Relaxed surfaces of RuW7Zr24N48 (Cm)

Miller indices refer to the conventional cell with roughly a = 10.6 Å, b = 17.2 Å, c = 10.9 Å, beta = 90.0°. A slab's termination, or an adsorbate's site, needn't be the most stable one. Unless it was free, the lattice is the bulk crystal's, which may come from another functional.

A (110) slab (96 N, 2 Ru, 14 W and 48 Zr atoms), relaxed in r2SCAN with the first 84 atoms held:
160
Lattice="10.0916 0 0 0.0248 10.8936 0 0 0 33.0034" pbc="T T F"
N 7.758 2.418 11.923
N 2.711 2.879 11.9
N 7.716 10.543 11.894
N 2.655 5.603 12.018
Zr 5.912 0.944 12.252
Zr 0.846 4.388 12.306
W 5.681 7.553 12.65
N 4.019 8.32 12.64
N 9.084 7.887 12.738
W 0.654 8.651 12.697
N 3.936 0.139 12.751
N 8.974 5.183 12.801
N 0.214 2.26 13.324
N 5.252 3.049 13.325
N 5.296 5.821 13.264
N 0.216 10.376 13.261
Zr 2.127 1.001 13.4
Zr 7.171 4.341 13.409
Zr 2.954 6.466 13.925
Zr 8.006 9.739 13.869
N 6.431 8.315 14.136
N 6.341 0.133 14.243
N 1.245 5.203 14.283
N 1.346 7.945 14.261
Zr 9.522 6.424 14.549
Zr 4.519 9.761 14.531
W 9.34 2.145 14.949
N 2.61 2.457 14.936
W 4.267 3.236 14.913
N 7.657 2.867 14.968
N 7.585 5.592 15.076
N 2.535 10.634 15.08
N 4.001 7.743 15.359
N 8.979 0.42 15.595
N 3.866 4.965 15.567
N 8.88 8.53 15.572
Zr 5.747 6.46 15.657
Zr 0.694 9.789 15.716
Zr 6.566 0.991 16.153
Zr 1.531 4.422 16.215
N 4.981 2.452 16.406
N 10.035 2.913 16.463
N 9.937 5.651 16.541
N 4.912 10.629 16.555
Zr 3.119 1.017 16.756
Zr 8.127 4.372 16.822
Zr 2.907 7.707 17.123
N 6.165 7.934 17.25
W 7.876 8.635 17.177
N 6.181 5.192 17.345
N 1.187 0.199 17.415
N 1.078 8.552 17.425
N 7.489 2.243 17.837
N 2.457 3.068 17.831
N 7.571 10.359 17.823
Zr 9.387 0.986 17.947
Zr 4.321 4.415 17.946
N 2.433 5.873 17.88
Zr 0.153 6.449 18.44
Zr 5.157 9.778 18.485
N 8.575 7.865 18.682
N 3.385 0.194 18.778
N 8.559 5.161 18.803
N 3.451 8.546 18.897
Ru 1.768 9.847 18.967
Zr 6.753 6.408 19.091
W 6.462 2.129 19.423
W 1.461 3.155 19.437
N 9.876 2.39 19.496
N 4.799 2.902 19.474
N 9.948 10.515 19.538
N 4.782 5.64 19.602
N 6.037 0.404 20.03
N 1.062 4.854 20.087
N 1.052 7.67 20.112
N 6.129 8.513 20.125
Zr 2.946 6.443 20.173
Zr 8.047 9.716 20.154
Zr 3.751 0.976 20.711
Zr 8.812 4.314 20.687
N 7.195 2.845 20.941
N 2.108 10.51 20.935
N 2.151 2.385 20.963
N 7.139 5.57 21.058
N 6.26 0.883 7.501
N 4.635 7.018 7.463
N 9.617 10.237 7.692
Zr 8.169 1.1 7.815
Zr 3.362 4.404 8.067
Zr 8.605 8.233 8.165
W 3.514 8.392 8.207
N 1.606 5.131 8.295
N 1.73 7.994 8.327
N 8.172 3.089 8.736
N 6.705 8.738 8.705
N 3.302 10.25 8.684
Zr 4.799 0.937 8.836
N 3.058 2.426 8.762
N 8.267 6.238 8.816
Zr 9.784 4.68 8.964
Zr 5.783 6.697 9.19
Zr 0.917 9.799 9.174
N 8.352 0.43 9.714
N 4.127 5.211 9.688
N 4.057 7.9 9.899
N 9.145 8.716 9.992
Zr 2.204 6.485 10.142
Ru 7.308 9.854 10.103
W 1.971 2.21 10.32
W 7.104 3.176 10.33
N 5.416 2.434 10.372
N 0.32 2.989 10.387
N 5.478 10.613 10.484
N 0.301 5.71 10.616
N 1.494 0.453 10.824
N 6.739 4.88 10.963
Zr 8.536 6.595 11.088
N 6.624 7.714 11.054
N 1.647 8.545 11.099
Zr 3.568 9.733 11.078
Zr 9.354 1.02 11.636
Zr 4.354 4.323 11.616
Zr 0.323 0.881 21.254
Zr 5.334 4.37 21.315
W 0.044 7.489 21.636
W 5.064 8.663 21.622
N 8.425 0.138 21.749
N 8.479 8.328 21.701
N 3.381 5.13 21.834
N 3.421 7.803 21.754
N 9.722 5.773 22.315
N 4.655 10.38 22.3
N 4.769 2.28 22.417
N 9.81 2.977 22.432
Zr 6.671 1.032 22.487
Zr 1.613 4.267 22.503
Zr 2.384 9.532 22.933
Zr 7.413 6.597 22.975
N 0.87 8.098 23.115
N 5.921 8.078 23.087
N 0.654 10.785 23.423
N 5.662 5.4 23.52
Zr 3.699 6.49 23.519
Zr 8.771 9.669 23.462
N 7.229 2.567 23.91
N 2.202 2.725 23.918
W 3.955 2.21 24.121
W 8.989 3.074 24.115
N 1.924 5.58 24.122
N 7.002 10.593 24.066
Zr 10.09 6.359 24.439
N 8.556 7.718 24.4
N 3.51 8.482 24.412
Zr 5.058 9.815 24.414
N 3.523 0.468 24.709
N 8.56 4.827 24.707
Zr 1.299 1.117 24.837
Zr 6.354 4.162 24.902
N 9.745 2.072 25.447
N 4.709 3.185 25.472

A (110) slab (96 N, 2 Ru, 14 W and 48 Zr atoms), relaxed in r2SCAN with the first 84 atoms held:
160
Lattice="10.0916 0 0 0.0248 10.8936 0 0 0 33.0034" pbc="T T F"
N 7.758 2.418 11.923
N 2.711 2.879 11.9
N 7.716 10.543 11.894
N 2.655 5.603 12.018
Zr 5.912 0.944 12.252
Zr 0.846 4.388 12.306
W 5.681 7.553 12.65
N 4.019 8.32 12.64
N 9.084 7.887 12.738
W 0.654 8.651 12.697
N 3.936 0.139 12.751
N 8.974 5.183 12.801
N 0.214 2.26 13.324
N 5.252 3.049 13.325
N 5.296 5.821 13.264
N 0.216 10.376 13.261
Zr 2.127 1.001 13.4
Zr 7.171 4.341 13.409
Zr 2.954 6.466 13.925
Zr 8.006 9.739 13.869
N 6.431 8.315 14.136
N 6.341 0.133 14.243
N 1.245 5.203 14.283
N 1.346 7.945 14.261
Zr 9.522 6.424 14.549
Zr 4.519 9.761 14.531
W 9.34 2.145 14.949
N 2.61 2.457 14.936
W 4.267 3.236 14.913
N 7.657 2.867 14.968
N 7.585 5.592 15.076
N 2.535 10.634 15.08
N 4.001 7.743 15.359
N 8.979 0.42 15.595
N 3.866 4.965 15.567
N 8.88 8.53 15.572
Zr 5.747 6.46 15.657
Zr 0.694 9.789 15.716
Zr 6.566 0.991 16.153
Zr 1.531 4.422 16.215
N 4.981 2.452 16.406
N 10.035 2.913 16.463
N 9.937 5.651 16.541
N 4.912 10.629 16.555
Zr 3.119 1.017 16.756
Zr 8.127 4.372 16.822
Zr 2.907 7.707 17.123
N 6.165 7.934 17.25
W 7.876 8.635 17.177
N 6.181 5.192 17.345
N 1.187 0.199 17.415
N 1.078 8.552 17.425
N 7.489 2.243 17.837
N 2.457 3.068 17.831
N 7.571 10.359 17.823
Zr 9.387 0.986 17.947
Zr 4.321 4.415 17.946
N 2.433 5.873 17.88
Zr 0.153 6.449 18.44
Zr 5.157 9.778 18.485
N 8.575 7.865 18.682
N 3.385 0.194 18.778
N 8.559 5.161 18.803
N 3.451 8.546 18.897
Ru 1.768 9.847 18.967
Zr 6.753 6.408 19.091
W 6.462 2.129 19.423
W 1.461 3.155 19.437
N 9.876 2.39 19.496
N 4.799 2.902 19.474
N 9.948 10.515 19.538
N 4.782 5.64 19.602
N 6.037 0.404 20.03
N 1.062 4.854 20.087
N 1.052 7.67 20.112
N 6.129 8.513 20.125
Zr 2.946 6.443 20.173
Zr 8.047 9.716 20.154
Zr 3.751 0.976 20.711
Zr 8.812 4.314 20.687
N 7.195 2.845 20.941
N 2.108 10.51 20.935
N 2.151 2.385 20.963
N 7.139 5.57 21.058
N 4.545 6.983 7.448
N 6.212 0.938 7.503
Zr 8.113 1.147 7.827
N 9.598 10.304 7.755
Zr 3.371 4.425 8.068
Zr 8.61 8.133 8.147
W 3.463 8.386 8.189
N 1.607 5.138 8.304
N 1.675 8 8.331
N 6.745 8.687 8.561
N 3.255 10.246 8.686
N 3.058 2.437 8.774
N 8.153 3.077 8.773
N 8.246 6.181 8.816
Zr 4.785 0.93 8.861
Zr 9.8 4.657 8.981
Zr 5.777 6.743 9.15
Zr 0.918 9.79 9.239
N 8.446 0.269 9.629
N 4.13 5.219 9.693
N 4.036 7.907 9.875
N 9.12 8.638 9.995
Zr 2.203 6.48 10.147
Ru 7.344 9.737 10.121
W 1.973 2.206 10.323
N 5.4 2.442 10.396
N 0.319 2.983 10.387
W 7.083 3.194 10.353
N 5.479 10.588 10.479
N 0.296 5.707 10.62
N 1.499 0.449 10.839
N 6.729 4.885 11.012
N 6.608 7.718 11.044
Zr 8.52 6.579 11.091
N 1.637 8.546 11.096
Zr 3.59 9.74 11.069
Zr 9.334 1.007 11.627
Zr 4.357 4.325 11.615
Zr 0.323 0.883 21.256
Zr 5.335 4.37 21.312
W 0.044 7.488 21.636
W 5.065 8.662 21.623
N 8.426 0.138 21.749
N 8.48 8.328 21.701
N 3.382 5.13 21.835
N 3.422 7.803 21.754
N 9.722 5.772 22.316
N 4.654 10.378 22.3
N 4.768 2.279 22.417
N 9.811 2.974 22.433
Zr 6.672 1.034 22.485
Zr 1.613 4.266 22.503
Zr 2.385 9.529 22.936
Zr 7.413 6.597 22.974
N 0.87 8.097 23.115
N 5.922 8.078 23.089
N 0.655 10.784 23.423
N 5.663 5.4 23.521
Zr 3.699 6.488 23.519
Zr 8.772 9.668 23.463
N 7.229 2.566 23.91
N 2.202 2.725 23.919
W 3.955 2.21 24.121
W 8.99 3.072 24.116
N 1.925 5.579 24.122
N 7.002 10.594 24.064
Zr 10.09 6.357 24.439
N 8.556 7.718 24.401
N 3.51 8.482 24.412
Zr 5.06 9.816 24.414
N 3.524 0.468 24.71
N 8.562 4.825 24.709
Zr 1.299 1.116 24.837
Zr 6.355 4.162 24.903
N 9.744 2.07 25.448
N 4.71 3.185 25.472

A (110) slab (96 N, 2 Ru, 14 W and 48 Zr atoms, net moment 2.8 μB), relaxed in r2SCAN with the first 87 atoms held:
160
Lattice="10.0916 0 0 0.0248 10.8936 0 0 0 33.2605" pbc="T T F"
W 9.875 3.269 12.03
W 4.856 2.178 12.066
N 8.218 2.49 12.053
N 3.173 2.9 12.085
N 3.102 5.625 12.193
N 8.142 10.668 12.197
N 9.609 7.777 12.476
N 4.495 0.453 12.712
N 9.473 4.998 12.685
N 4.397 8.563 12.689
Zr 1.263 6.493 12.774
Zr 6.302 9.822 12.834
Zr 2.082 1.024 13.271
Zr 7.139 4.455 13.332
N 0.497 2.485 13.524
N 5.552 2.946 13.58
N 5.453 5.684 13.658
N 0.428 10.662 13.672
Zr 8.727 1.05 13.874
Zr 3.643 4.405 13.94
Zr 8.514 7.74 14.241
W 3.392 8.668 14.294
N 1.682 7.968 14.367
N 6.795 0.232 14.532
N 1.697 5.225 14.463
N 6.686 8.585 14.542
N 8.065 3.101 14.948
N 3.088 10.392 14.94
N 3.005 2.277 14.954
N 8.041 5.906 14.997
Zr 4.903 1.019 15.064
Zr 9.929 4.448 15.063
Zr 5.76 6.482 15.557
Zr 0.673 9.812 15.602
N 4.091 7.898 15.799
N 8.993 0.227 15.895
N 4.075 5.194 15.92
N 9.059 8.579 16.014
Ru 7.376 9.88 16.084
Zr 2.27 6.441 16.209
W 1.978 2.162 16.541
N 5.393 2.423 16.613
N 0.315 2.935 16.592
W 7.069 3.188 16.554
N 0.298 5.673 16.72
N 5.464 10.548 16.655
N 1.554 0.437 17.147
N 6.669 4.888 17.205
N 6.66 7.704 17.23
N 1.645 8.546 17.242
Zr 8.554 6.476 17.29
Zr 3.563 9.749 17.271
Zr 9.359 1.009 17.828
Zr 4.329 4.348 17.804
N 7.758 2.418 18.081
N 2.711 2.879 18.058
N 7.716 10.543 18.052
N 2.655 5.603 18.176
Zr 5.912 0.944 18.41
Zr 0.846 4.388 18.464
W 5.681 7.553 18.808
N 4.019 8.32 18.798
N 3.936 0.139 18.909
N 9.084 7.887 18.896
W 0.654 8.651 18.855
N 8.974 5.183 18.959
N 5.296 5.821 19.422
N 0.216 10.376 19.419
N 0.214 2.26 19.482
N 5.252 3.049 19.483
Zr 2.127 1.001 19.558
Zr 7.171 4.341 19.567
Zr 8.006 9.739 20.027
Zr 2.954 6.466 20.083
N 6.431 8.315 20.294
N 6.341 0.133 20.401
N 1.245 5.203 20.442
N 1.346 7.945 20.419
Zr 9.522 6.424 20.707
Zr 4.519 9.761 20.689
W 9.34 2.145 21.107
N 2.61 2.457 21.094
N 7.657 2.867 21.126
W 4.267 3.236 21.071
N 7.585 5.592 21.234
N 2.535 10.634 21.238
N 4.001 7.743 21.517
W 1.16 3.08 6.643
N 9.392 3.228 6.791
N 1.565 1.487 7.267
W 7.846 2.234 7.608
N 6.145 2.85 7.616
N 1.693 4.236 7.902
N 7.46 0.449 8.018
N 6.298 7.891 8.146
N 0.91 9.485 8.126
N 2.45 7.138 8.189
Zr 4.41 6.826 8.381
Zr 9.048 9.641 8.408
Zr 5.309 0.976 8.761
Zr 9.841 4.321 8.911
Zr 1.498 0.346 9.041
N 8.185 5.429 9.149
N 3.569 0.093 9.172
N 8.322 2.773 9.284
W 1.173 7.738 9.373
Zr 6.552 4.253 9.598
N 9.234 8.089 9.621
N 4.549 5.21 9.65
W 6.233 8.596 9.831
N 9.586 0.069 9.897
N 4.49 8.022 10.077
N 0.776 5.946 10.263
N 6.094 10.431 10.254
N 5.76 2.238 10.379
Zr 2.565 4.625 10.415
Zr 7.828 0.982 10.54
N 0.812 3.228 10.465
Zr 8.592 6.517 10.945
N 1.874 8.494 10.856
Zr 3.585 9.908 10.999
N 1.851 0.123 11.403
N 6.782 5.166 11.426
N 6.906 7.873 11.441
Zr 5.078 6.461 11.725
Zr 0.062 9.778 11.707
N 3.888 4.978 21.724
N 8.995 0.429 21.782
Zr 5.784 6.466 21.813
N 8.898 8.557 21.821
Zr 0.814 9.636 21.935
Zr 6.61 1.072 22.304
Zr 1.57 4.297 22.406
N 5.003 2.447 22.542
N 9.89 5.556 22.649
N 10.079 2.804 22.654
N 4.916 10.661 22.686
Zr 3.117 1.19 22.947
Zr 8.118 4.279 23.03
Zr 3.069 7.443 23.408
N 6.147 5.144 23.455
N 6.267 7.897 23.545
W 7.968 8.675 23.472
N 1.328 8.383 23.552
N 1.116 0.047 23.79
N 7.658 2.259 23.849
Zr 9.18 1.114 23.907
N 2.674 2.953 23.855
N 2.265 5.633 23.994
N 7.521 10.442 23.987
Zr 4.122 4.363 24.136
Zr 0.094 6.317 24.435
Zr 5.3 9.938 24.446
Ru 2.368 10.022 24.782
N 8.57 5.113 24.95
N 8.74 7.835 24.871
N 3.747 8.648 24.921
Zr 6.825 6.214 25.034
N 3.632 0.311 25.128
N 5.058 5.316 25.729
